Relaxed point defects in Co2AlSi2 (P-3m1)

Each is one defect in a periodic cell, named by the atoms that it adds and removes. Nearby atoms may have rearranged, and its site needn't be the most stable one. Unless it was free, the lattice is the bulk crystal's, which may come from another functional.

One interstitial As atom (Al14AsCo28Si28), relaxed in r2SCAN with the lattice free:
71
Lattice="0 0 -9.189 -7.8228 -6.7748 0 -1.9557 10.1621 0" pbc="T T T"
Al -7.827 -0.027 -9.168
Al -3.92 -0.018 -9.161
Al -9.751 3.394 -9.168
Al -5.875 3.404 -9.161
Al -1.934 3.385 -9.161
Al -3.929 6.792 -9.168
As -5.865 -3.389 -8.813
Co -7.782 -4.5 -8.414
Co -5.87 -1.173 -8.414
Co -1.948 -1.121 -8.443
Co -7.815 2.247 -8.443
Co -3.91 2.257 -8.425
Co -1.965 5.645 -8.443
Co -5.9 5.67 -8.414
Si -5.855 1.15 -7.567
Si -1.978 1.126 -7.567
Si -3.896 4.495 -7.567
Si -1.954 7.903 -7.578
Si -7.944 -2.19 -7.546
Si -3.788 -2.188 -7.546
Si -7.82 4.374 -7.546
Si -7.863 -4.544 -6.165
Si -5.867 -1.081 -6.165
Si -1.912 -1.111 -6.171
Si -7.825 2.212 -6.171
Si -3.91 2.257 -6.17
Si -5.821 5.621 -6.165
Si -1.991 5.671 -6.171
Co -7.844 -2.25 -5.336
Co -3.89 -2.245 -5.336
Co -5.869 1.119 -5.314
Co -1.944 1.129 -5.314
Co -7.818 4.491 -5.336
Co -3.915 4.523 -5.314
Co -1.954 7.903 -5.32
Al -5.865 -3.389 -4.896
Al -7.812 -6.765 -4.579
Al -7.816 -0.015 -4.579
Al -3.922 0 -4.593
Al -5.859 3.396 -4.593
Al -1.948 3.375 -4.593
Al -3.924 6.775 -4.579
Co -7.745 -4.473 -3.801
Co -5.864 -1.219 -3.801
Co -1.938 -1.109 -3.831
Co -7.81 2.233 -3.831
Co -3.91 2.257 -3.826
Co -1.98 5.647 -3.831
Co -5.943 5.688 -3.801
Si -7.958 -2.187 -3.016
Si -3.778 -2.177 -3.016
Si -1.991 1.118 -2.99
Si -5.855 1.165 -2.99
Si -7.815 4.36 -3.016
Si -3.882 4.488 -2.99
Si -1.954 7.903 -2.986
Al -5.865 -3.389 -2.281
Si -7.994 -4.62 -1.58
Si -1.918 -1.12 -1.574
Si -5.867 -0.929 -1.58
Si -7.83 2.221 -1.574
Si -3.91 2.257 -1.567
Si -5.69 5.546 -1.58
Si -1.981 5.671 -1.574
Co -7.691 -2.337 -0.766
Co -4.042 -2.333 -0.766
Co -7.818 4.667 -0.766
Co -5.875 1.149 -0.71
Co -1.967 1.109 -0.71
Co -3.886 4.513 -0.71
Co -1.954 7.903 -0.728
